Relaxed structures from a DFT study of the Σ19 (116)[1-10] symmetric tilt grain boundary in CsCl-type RuAl

They can include metastable forms and reference structures, such as a clean host or a free molecule. Learned potentials proposed many of the starting structures, and made any amorphous part.

One form of the boundary (50 Al and 50 Ru atoms), relaxed in r2SCAN:
100
Lattice="4.2186 0 0 0 13.0027 0 0 0 24.6033" pbc="T T T"
Al 1.055 3.251 0.001
Ru 1.055 9.752 0.001
Al 3.164 5.309 0.516
Ru 3.164 11.784 0.462
Ru 1.055 0.856 0.907
Al 1.055 7.364 1.008
Ru 3.164 2.931 1.454
Al 3.164 9.42 1.467
Al 1.055 11.456 1.919
Ru 1.055 4.959 2.003
Al 3.164 0.47 2.34
Ru 3.164 6.992 2.443
Al 1.055 2.591 2.823
Ru 1.055 9.111 2.921
Ru 3.164 11.137 3.461
Al 3.164 4.675 3.565
Ru 1.055 0.154 3.778
Al 1.055 6.608 3.931
Ru 3.164 2.258 4.169
Al 3.164 8.751 4.231
Al 1.055 11.018 5.123
Al 3.164 12.87 5.335
Al 1.055 1.876 5.428
Ru 1.055 4.298 5.36
Ru 3.164 6.432 5.419
Ru 1.055 8.596 5.598
Ru 3.164 2.094 6.706
Al 3.164 8.377 6.877
Ru 3.164 10.799 6.944
Ru 1.055 12.933 6.885
Al 1.055 6.369 6.969
Al 3.164 4.517 7.182
Al 1.055 2.25 8.073
Ru 1.055 8.76 8.135
Al 3.164 0.107 8.373
Ru 3.164 6.656 8.526
Al 1.055 11.177 8.739
Ru 1.055 4.636 8.843
Ru 3.164 2.609 9.384
Al 3.164 9.093 9.481
Ru 1.055 0.491 9.861
Al 1.055 6.972 9.964
Ru 3.164 11.461 10.301
Al 3.164 4.955 10.385
Al 1.055 2.919 10.837
Ru 1.055 9.432 10.85
Al 3.164 0.863 11.296
Ru 3.164 7.358 11.397
Ru 1.055 5.283 11.843
Al 1.055 11.81 11.788
Ru 3.164 3.251 12.303
Al 3.164 9.752 12.303
Ru 1.055 1.218 12.763
Al 1.055 7.694 12.818
Ru 3.164 12.146 13.209
Al 3.164 5.638 13.31
Al 1.055 3.582 13.769
Ru 1.055 10.072 13.756
Al 3.164 1.547 14.221
Ru 3.164 8.043 14.305
Al 1.055 12.533 14.642
Ru 1.055 6.01 14.745
Al 3.164 10.411 15.125
Ru 3.164 3.892 15.222
Ru 1.055 1.866 15.763
Al 1.055 8.327 15.867
Ru 3.164 12.848 16.08
Al 3.164 6.395 16.233
Al 1.055 4.251 16.533
Ru 1.055 10.744 16.471
Al 3.164 1.984 17.424
Al 1.055 0.133 17.637
Ru 1.055 6.571 17.721
Ru 3.164 8.705 17.662
Al 3.164 11.127 17.729
Ru 3.164 4.407 17.9
Ru 1.055 10.908 19.008
Ru 3.164 0.07 19.187
Ru 1.055 2.204 19.246
Al 1.055 4.626 19.178
Al 3.164 6.634 19.271
Al 1.055 8.486 19.483
Ru 3.164 4.243 20.437
Al 3.164 10.753 20.375
Al 1.055 12.896 20.675
Ru 1.055 6.347 20.828
Al 3.164 1.826 21.041
Ru 3.164 8.367 21.145
Ru 1.055 10.393 21.685
Al 1.055 3.91 21.783
Ru 3.164 12.512 22.162
Al 3.164 6.031 22.266
Ru 1.055 1.542 22.602
Al 1.055 8.048 22.687
Al 3.164 10.084 23.139
Ru 3.164 3.571 23.152
Al 1.055 12.14 23.598
Ru 1.055 5.645 23.699
Al 3.164 1.193 24.09
Ru 3.164 7.72 24.144

One form of the boundary (50 Al and 50 Ru atoms), relaxed in r2SCAN:
100
Lattice="4.2186 0 0 0 13.0027 0 0 0 24.6016" pbc="T T T"
Al 3.164 3.423 0.036
Ru 3.164 9.904 0.017
Al 1.055 5.473 0.515
Ru 1.055 11.96 0.528
Ru 3.164 1.043 0.988
Al 3.164 7.529 1.001
Ru 1.055 3.098 1.499
Al 1.055 9.579 1.48
Ru 3.164 5.125 1.996
Al 3.164 11.62 1.955
Al 1.055 0.661 2.416
Ru 1.055 7.175 2.434
Al 3.164 2.772 2.925
Ru 3.164 9.269 2.939
Al 1.055 4.797 3.517
Ru 1.055 11.301 3.476
Ru 3.164 0.303 3.848
Al 3.164 6.778 3.896
Ru 1.055 2.386 4.286
Al 1.055 8.941 4.279
Al 3.164 11.094 5.088
Ru 3.164 4.442 5.197
Ru 1.055 6.57 5.339
Al 1.055 12.994 5.39
Al 3.164 2.013 5.561
Ru 3.164 8.686 5.638
Ru 1.055 2.193 6.908
Al 1.055 4.622 6.908
Al 3.164 6.392 6.908
Al 1.055 8.39 6.908
Ru 1.055 10.806 6.908
Ru 3.164 12.931 6.908
Ru 3.164 8.686 8.179
Al 3.164 2.013 8.255
Al 1.055 12.994 8.427
Ru 1.055 6.57 8.478
Ru 3.164 4.442 8.62
Al 3.164 11.094 8.728
Ru 1.055 2.386 9.531
Al 1.055 8.941 9.537
Al 3.164 6.778 9.921
Ru 3.164 0.303 9.969
Al 1.055 4.797 10.3
Ru 1.055 11.301 10.341
Al 3.164 2.772 10.891
Ru 3.164 9.269 10.878
Al 1.055 0.661 11.401
Ru 1.055 7.175 11.383
Ru 3.164 5.125 11.82
Al 3.164 11.62 11.862
Ru 1.055 3.098 12.318
Al 1.055 9.579 12.337
Ru 3.164 1.043 12.828
Al 3.164 7.529 12.816
Al 1.055 5.473 13.302
Ru 1.055 11.96 13.289
Al 3.164 3.423 13.781
Ru 3.164 9.904 13.799
Al 1.055 1.382 14.256
Ru 1.055 7.878 14.297
Ru 3.164 5.828 14.735
Al 3.164 12.342 14.717
Ru 1.055 3.734 15.24
Al 1.055 10.23 15.226
Ru 3.164 1.702 15.776
Al 3.164 8.206 15.818
Ru 1.055 12.7 16.149
Al 1.055 6.225 16.196
Al 3.164 4.062 16.58
Ru 3.164 10.616 16.587
Al 1.055 1.909 17.389
Ru 1.055 8.561 17.498
Ru 3.164 6.433 17.639
Al 3.164 0.009 17.69
Ru 1.055 4.317 17.939
Al 1.055 10.99 17.862
Ru 1.055 0.072 19.209
Ru 3.164 2.197 19.209
Al 3.164 4.613 19.209
Al 1.055 6.611 19.209
Al 3.164 8.381 19.209
Ru 3.164 10.809 19.209
Ru 1.055 4.317 20.479
Al 1.055 10.99 20.556
Al 3.164 0.009 20.728
Ru 3.164 6.433 20.779
Ru 1.055 8.561 20.92
Al 1.055 1.909 21.029
Al 3.164 4.062 21.838
Ru 3.164 10.616 21.831
Al 1.055 6.225 22.222
Ru 1.055 12.7 22.269
Ru 3.164 1.702 22.642
Al 3.164 8.206 22.601
Ru 1.055 3.734 23.179
Al 1.055 10.23 23.192
Ru 3.164 5.828 23.684
Al 3.164 12.342 23.702
Ru 1.055 7.878 24.121
Al 1.055 1.382 24.162

One form of the boundary (100 Al and 100 Ru atoms), relaxed in r2SCAN:
200
Lattice="8.4373 0 0 0 13.0027 0 0 0 24.8195" pbc="T T T"
Ru 2.115 12.858 0.332
Al 2.103 6.393 0.394
Al 6.34 6.391 0.389
Ru 6.33 12.888 0.369
Ru 0.007 1.942 0.769
Ru 4.223 1.94 0.776
Al 0.005 8.421 0.889
Al 4.219 8.454 0.931
Ru 2.114 3.989 1.317
Ru 6.331 4.012 1.286
Al 2.133 10.493 1.384
Al 6.309 10.503 1.392
Ru 4.217 6.046 1.838
Al 0.004 12.535 1.801
Al 4.222 12.511 1.809
Ru 0.008 6.043 1.851
Al 2.11 1.507 2.184
Al 6.335 1.605 2.242
Ru 2.108 8.122 2.357
Ru 6.336 8.115 2.354
Al 4.276 3.674 2.666
Al 8.388 3.668 2.669
Ru 8.436 10.183 2.836
Ru 4.224 10.179 2.935
Al 6.33 5.75 3.336
Al 2.115 5.791 3.353
Ru 2.106 12.181 3.35
Ru 6.339 12.198 3.36
Ru 0.002 1.213 3.634
Ru 4.222 1.212 3.616
Al 4.229 7.732 3.761
Al 8.436 7.748 3.763
Ru 2.114 3.334 3.936
Ru 6.332 3.402 4.138
Al 2.015 9.891 4.253
Al 6.425 9.859 4.26
Ru 0.064 5.369 4.997
Ru 4.171 5.364 4.968
Al 4.24 11.917 4.953
Al 8.425 11.876 4.953
Al 2.114 0.94 5.085
Al 6.323 0.988 5.12
Al 4.281 2.959 5.233
Al 8.385 2.967 5.234
Ru 6.347 7.489 5.231
Ru 2.098 7.594 5.23
Ru 2.116 3.167 6.417
Ru 5.378 9.6 6.522
Ru 3.094 9.653 6.531
Ru 0.028 0.968 6.591
Ru 4.188 0.95 6.58
Al 4.23 7.271 6.596
Al 8.436 7.338 6.611
Al 6.34 5.244 6.672
Ru 2.049 11.837 6.66
Ru 6.379 11.908 6.67
Al 2.094 5.573 6.825
Ru 8.423 9.789 7.052
Al 4.263 3.199 7.774
Al 8.396 3.227 7.766
Al 6.318 1.199 8.007
Ru 6.322 7.682 7.972
Ru 2.124 7.772 7.998
Al 2.115 1.154 8.054
Al 4.225 12.066 8.284
Al 8.422 12.094 8.339
Ru 4.232 5.588 8.378
Ru 8.424 5.609 8.386
Al 6.422 10.098 8.836
Al 1.99 10.127 8.858
Ru 2.109 3.592 9.03
Ru 6.331 3.611 8.972
Al 4.234 7.945 9.438
Al 8.426 8.043 9.356
Ru 4.222 1.464 9.483
Ru 8.429 1.477 9.472
Ru 2.118 12.42 9.817
Ru 6.31 12.435 9.807
Al 2.114 5.96 9.886
Al 6.32 5.952 9.908
Ru 4.214 10.377 10.252
Ru 8.421 10.408 10.305
Al 4.225 3.898 10.438
Al 8.43 3.906 10.443
Ru 2.104 8.339 10.804
Ru 6.331 8.349 10.813
Al 2.103 1.815 10.898
Al 6.329 1.849 10.87
Ru 8.435 6.296 11.336
Al 0.001 12.783 11.314
Al 4.21 12.765 11.317
Ru 4.215 6.269 11.374
Al 2.111 10.722 11.762
Al 6.31 10.742 11.753
Ru 2.111 4.225 11.856
Ru 6.322 4.231 11.862
Ru 4.214 2.186 12.348
Al 0.002 8.669 12.26
Al 4.212 8.669 12.251
Ru 8.436 2.188 12.352
Ru 6.323 0.145 12.742
Ru 2.107 0.114 12.779
Al 2.097 6.612 12.799
Al 6.334 6.61 12.803
Ru 4.215 11.063 13.186
Ru 8.43 11.061 13.179
Al 4.218 4.549 13.34
Al 8.432 4.582 13.299
Ru 2.106 8.991 13.696
Ru 6.323 9.013 13.726
Al 2.129 2.5 13.801
Al 6.304 2.51 13.794
Al 4.216 0.492 14.219
Al 8.433 0.467 14.211
Ru 4.221 6.956 14.248
Ru 8.429 6.96 14.261
Al 6.327 11.496 14.594
Al 2.102 11.398 14.652
Ru 2.101 4.888 14.764
Ru 6.33 4.881 14.767
Al 0.049 9.334 15.078
Al 4.161 9.329 15.076
Ru 0.002 2.82 15.246
Ru 4.213 2.824 15.345
Al 2.107 7.252 15.746
Ru 2.099 0.804 15.77
Ru 6.332 0.822 15.76
Al 6.323 7.212 15.762
Ru 4.215 11.791 16.026
Ru 8.436 11.79 16.044
Al 0.001 5.255 16.173
Al 4.209 5.271 16.171
Ru 6.323 9.669 16.346
Ru 2.106 9.601 16.548
Al 2.012 3.144 16.67
Al 6.423 3.112 16.663
Al 0.012 1.127 17.363
Al 4.197 1.086 17.363
Ru 4.266 7.639 17.378
Ru 8.374 7.634 17.407
Al 2.114 12.014 17.53
Al 6.323 12.063 17.495
Ru 6.339 5.408 17.64
Ru 2.091 5.513 17.64
Al 0.052 10.036 17.644
Al 4.157 10.044 17.642
Ru 6.322 9.836 18.826
Ru 5.343 3.349 18.941
Ru 3.059 3.402 18.931
Al 0.001 5.665 19.021
Al 4.207 5.731 19.005
Ru 8.409 12.034 19.001
Ru 4.249 12.052 18.989
Ru 2.059 1.095 19.08
Ru 6.389 1.166 19.07
Al 2.097 7.759 19.082
Al 6.343 7.43 19.235
Ru 0.014 3.214 19.461
Al 0.041 9.776 20.176
Al 4.174 9.803 20.183
Ru 6.313 5.231 20.408
Ru 2.115 5.321 20.382
Al 2.119 11.804 20.417
Al 6.322 11.849 20.464
Al 0.016 0.908 20.749
Al 4.212 0.937 20.694
Ru 0.013 7.394 20.796
Ru 4.205 7.415 20.788
Al 2.015 2.904 21.245
Al 6.447 2.876 21.268
Ru 2.106 9.392 21.382
Ru 6.329 9.41 21.44
Al 0.011 4.96 21.765
Al 4.203 5.058 21.848
Ru 0.008 11.526 21.882
Ru 4.215 11.539 21.893
Ru 2.127 0.568 22.217
Ru 6.319 0.583 22.227
Al 6.323 7.042 22.296
Al 2.118 7.051 22.318
Ru 0.016 2.595 22.714
Ru 4.223 2.626 22.661
Al 4.213 9.105 22.848
Al 0.007 9.097 22.853
Ru 2.107 4.654 23.222
Ru 6.334 4.664 23.213
Al 2.108 11.154 23.28
Al 6.334 11.187 23.308
Al 4.227 0.237 23.727
Al 8.436 0.22 23.724
Ru 0.002 6.707 23.746
Ru 4.222 6.733 23.784
Al 2.128 2.261 24.163
Al 6.327 2.281 24.171
Ru 2.115 8.772 24.271
Ru 6.326 8.778 24.266
Al 4.226 4.333 24.661
Al 8.435 4.334 24.67
Ru 0.002 10.815 24.762
Ru 4.223 10.817 24.757

One form of the boundary (50 Al and 50 Ru atoms), relaxed in r2SCAN:
100
Lattice="4.2186 0 0 0 13.0027 0 0 0 24.6803" pbc="T T T"
Al 0 3.948 0.117
Ru 0 10.439 0.406
Al 2.109 6.034 0.643
Ru 2.109 12.425 0.827
Ru 0 1.519 1.126
Al 0 8.069 1.211
Ru 2.109 3.664 1.541
Al 2.109 10.158 2.016
Ru 0 5.683 2.076
Al 0 12.076 2.388
Al 2.109 1.153 2.569
Ru 2.109 7.766 2.615
Al 0 3.324 2.837
Al 2.109 5.477 3.623
Al 0 7.31 3.918
Ru 0 9.753 3.943
Ru 0 1.012 3.996
Ru 2.109 11.861 3.957
Ru 2.109 3.113 4.193
Ru 2.109 7.495 5.248
Al 0 2.926 5.433
Al 2.109 0.894 5.487
Ru 0 5.334 5.485
Al 0 11.925 5.541
Al 2.109 9.937 5.769
Ru 2.109 3.308 6.66
Al 0 7.734 6.675
Ru 0 1.163 6.992
Al 2.109 5.765 7.149
Ru 2.109 12.09 7.177
Ru 0 10.151 7.502
Al 0 3.625 7.973
Ru 2.109 8.151 8.056
Al 2.109 1.467 8.394
Ru 0 6.028 8.638
Al 0 12.447 8.752
Al 2.109 10.452 9.118
Ru 2.109 3.972 9.292
Al 0 8.416 9.544
Ru 0 1.886 9.82
Al 2.109 6.379 10.081
Ru 2.109 12.806 10.207
Ru 0 10.759 10.577
Al 0 4.285 10.719
Ru 2.109 8.724 11.024
Al 2.109 2.207 11.229
Ru 0 6.669 11.535
Al 0 0.18 11.658
Al 2.109 11.125 12.059
Ru 2.109 4.572 12.154
Al 0 9.054 12.457
Ru 0 2.564 12.746
Al 2.109 6.968 12.983
Ru 2.109 0.578 13.167
Ru 0 11.484 13.466
Al 0 4.934 13.551
Ru 2.109 9.339 13.881
Al 2.109 2.845 14.356
Ru 0 7.319 14.416
Al 0 0.927 14.728
Al 2.109 11.849 14.91
Ru 2.109 5.237 14.955
Al 0 9.679 15.178
Al 2.109 7.526 15.963
Ru 2.109 1.141 16.297
Ru 0 3.25 16.283
Al 0 5.692 16.258
Ru 0 11.991 16.336
Ru 2.109 9.89 16.533
Ru 2.109 5.507 17.588
Ru 0 7.669 17.825
Al 0 10.077 17.773
Al 2.109 12.109 17.828
Al 0 1.078 17.881
Al 2.109 3.066 18.11
Al 0 5.269 19.015
Ru 2.109 9.694 19
Ru 0 11.84 19.332
Ru 2.109 0.912 19.517
Al 2.109 7.238 19.489
Ru 0 2.852 19.842
Al 0 9.378 20.313
Ru 2.109 4.852 20.396
Al 2.109 11.536 20.734
Ru 0 6.975 20.978
Al 0 0.555 21.092
Al 2.109 2.55 21.458
Ru 2.109 9.031 21.632
Al 0 4.587 21.885
Ru 0 11.117 22.16
Al 2.109 6.624 22.421
Ru 2.109 0.197 22.547
Ru 0 2.244 22.917
Al 0 8.718 23.059
Ru 2.109 4.279 23.364
Al 2.109 10.796 23.569
Ru 0 6.334 23.876
Al 0 12.823 23.998
Al 2.109 1.878 24.399
Ru 2.109 8.431 24.494

The cleaved cell (50 Al and 50 Ru atoms, net moment 8.8 μB), relaxed in r2SCAN with forces of up to 0.22 eV/Å left:
100
Lattice="4.2186 0 0 0 13.0027 0 0 0 37.6033" pbc="T T F"
Al 3.165 8.599 6.76
Al 1.055 6.481 7.228
Ru 1.055 12.509 7.219
Ru 3.165 11.004 7.579
Al 3.165 4.343 7.674
Ru 1.055 8.847 7.92
Al 1.055 2.078 8.071
Ru 3.165 6.713 8.423
Al 3.165 0.234 8.601
Ru 1.055 4.577 8.826
Al 1.055 11.044 9.149
Ru 3.165 2.559 9.396
Al 3.165 9.079 9.487
Al 1.055 7.019 9.916
Ru 1.055 0.467 9.975
Al 3.165 4.972 10.393
Ru 3.165 11.447 10.468
Al 1.055 2.898 10.87
Ru 1.055 9.359 10.956
Al 3.165 0.856 11.404
Ru 3.165 7.342 11.397
Ru 1.055 5.285 11.842
Al 1.055 11.775 11.917
Ru 3.165 3.247 12.335
Al 3.165 9.714 12.387
Ru 1.055 1.202 12.836
Al 1.055 7.656 12.865
Al 3.165 5.626 13.318
Ru 3.165 12.119 13.309
Al 1.055 3.573 13.786
Ru 1.055 10.037 13.835
Al 3.165 1.533 14.287
Ru 3.165 8.003 14.35
Al 1.055 12.52 14.728
Ru 1.055 5.988 14.768
Ru 3.165 3.884 15.242
Al 3.165 10.362 15.211
Ru 1.055 1.858 15.847
Al 1.055 8.303 15.912
Ru 3.165 12.825 16.164
Al 3.165 6.36 16.264
Al 1.055 4.247 16.548
Ru 1.055 10.725 16.55
Al 3.165 1.94 17.509
Al 1.055 0.103 17.715
Ru 1.055 6.526 17.745
Ru 3.165 8.667 17.671
Al 3.165 11.091 17.811
Ru 3.165 4.36 17.926
Ru 1.055 10.859 19.1
Al 1.055 4.587 19.211
Ru 3.165 0.037 19.27
Ru 1.055 2.168 19.346
Al 3.165 6.602 19.299
Al 1.055 8.432 19.484
Ru 3.165 4.224 20.476
Al 3.165 10.781 20.478
Ru 1.055 6.325 20.849
Al 1.055 12.879 20.754
Al 3.165 1.811 21.112
Ru 3.165 8.379 21.145
Al 1.055 3.867 21.813
Ru 1.055 10.406 21.769
Al 3.165 6.031 22.283
Ru 3.165 12.515 22.259
Ru 1.055 1.514 22.679
Al 1.055 8.042 22.708
Ru 3.165 3.549 23.194
Al 3.165 10.087 23.215
Ru 1.055 5.624 23.7
Al 1.055 12.153 23.702
Al 3.165 1.193 24.189
Ru 3.165 7.712 24.162
Al 1.055 3.208 24.647
Ru 1.055 9.769 24.656
Al 3.165 5.292 25.104
Ru 3.165 11.806 25.159
Ru 1.055 0.848 25.641
Al 1.055 7.358 25.575
Ru 3.165 2.905 26.139
Al 3.165 9.433 26.1
Ru 1.055 4.926 26.559
Al 1.055 11.478 26.63
Ru 3.165 7.026 27.008
Al 3.165 0.52 27.085
Ru 1.055 9.058 27.527
Al 1.055 2.566 27.561
Al 3.165 4.674 27.966
Ru 3.165 11.137 28.121
Al 1.055 6.651 28.318
Ru 1.055 0.184 28.68
Al 3.165 8.784 28.901
Ru 3.165 2.319 29.095
Al 1.055 10.659 29.426
Ru 1.055 4.438 29.592
Al 3.165 12.923 29.824
Ru 3.165 6.483 29.953
Ru 1.055 8.024 30.276
Al 1.055 2.042 30.376
Ru 3.165 4.152 30.844

The cleaved cell (50 Al and 50 Ru atoms, net moment 3.4 μB), relaxed in r2SCAN:
100
Lattice="4.2186 0 0 0 13.0027 0 0 0 37.6033" pbc="T T F"
Al 1.055 1.781 7.037
Ru 1.055 7.781 7.034
Ru 3.165 6.026 7.469
Al 3.165 12.683 7.485
Ru 1.055 4.219 7.807
Al 1.055 10.358 7.856
Ru 3.165 2.051 8.211
Al 3.165 8.427 8.373
Ru 1.055 12.863 8.659
Al 1.055 6.378 9.006
Ru 3.165 10.822 9.162
Al 3.165 4.318 9.337
Al 1.055 2.285 9.744
Ru 1.055 8.755 9.776
Al 3.165 0.251 10.18
Ru 3.165 6.712 10.308
Al 1.055 11.17 10.667
Ru 1.055 4.64 10.77
Ru 3.165 2.6 11.202
Al 3.165 9.126 11.201
Ru 1.055 0.556 11.651
Al 1.055 7.057 11.748
Ru 3.165 11.511 12.124
Al 3.165 4.995 12.21
Ru 1.055 9.464 12.646
Al 1.055 2.935 12.663
Al 3.165 0.89 13.114
Ru 3.165 7.404 13.165
Ru 1.055 5.327 13.645
Al 1.055 11.851 13.586
Ru 3.165 3.284 14.112
Al 3.165 9.792 14.085
Ru 1.055 1.245 14.572
Al 1.055 7.73 14.607
Ru 3.165 12.184 15.018
Al 3.165 5.687 15.099
Al 1.055 3.616 15.57
Ru 1.055 10.104 15.552
Al 3.165 1.587 16.034
Ru 3.165 8.079 16.104
Al 1.055 12.573 16.445
Ru 1.055 6.053 16.546
Al 3.165 10.443 16.914
Ru 3.165 3.946 17.017
Ru 1.055 1.903 17.582
Al 1.055 8.351 17.674
Ru 3.165 12.872 17.881
Al 3.165 6.43 18.041
Al 1.055 4.293 18.328
Ru 1.055 10.77 18.258
Al 3.165 2 19.233
Al 1.055 0.155 19.441
Ru 1.055 6.596 19.535
Ru 3.165 8.731 19.49
Al 3.165 11.149 19.523
Ru 3.165 4.421 19.702
Ru 1.055 10.922 20.797
Ru 3.165 0.085 20.983
Ru 1.055 2.223 21.044
Al 1.055 4.64 20.984
Al 3.165 6.647 21.08
Al 1.055 8.502 21.302
Al 3.165 10.752 22.161
Ru 3.165 4.253 22.253
Al 1.055 12.907 22.468
Ru 1.055 6.357 22.637
Al 3.165 1.832 22.843
Ru 3.165 8.371 22.953
Ru 1.055 10.399 23.475
Al 1.055 3.948 23.611
Ru 3.165 12.51 23.946
Al 3.165 6.058 24.089
Ru 1.055 1.565 24.389
Al 1.055 8.059 24.498
Al 3.165 10.086 24.927
Ru 3.165 3.612 24.96
Al 1.055 12.157 25.362
Ru 1.055 5.685 25.526
Al 3.165 1.218 25.832
Ru 3.165 7.741 25.967
Al 1.055 3.287 26.408
Ru 1.055 9.774 26.396
Ru 3.165 11.807 26.817
Al 3.165 5.344 26.955
Ru 1.055 0.876 27.267
Al 1.055 7.429 27.439
Ru 3.165 2.923 27.824
Al 3.165 9.466 27.866
Al 1.055 11.489 28.249
Ru 1.055 4.985 28.464
Al 3.165 0.546 28.574
Ru 3.165 7.039 28.95
Al 1.055 2.58 29.219
Ru 1.055 9.231 29.402
Al 3.165 4.521 29.756
Ru 3.165 11.398 29.783
Ru 1.055 0.184 30.113
Al 1.055 6.858 30.127
Ru 3.165 1.938 30.56
Al 3.165 8.963 30.57
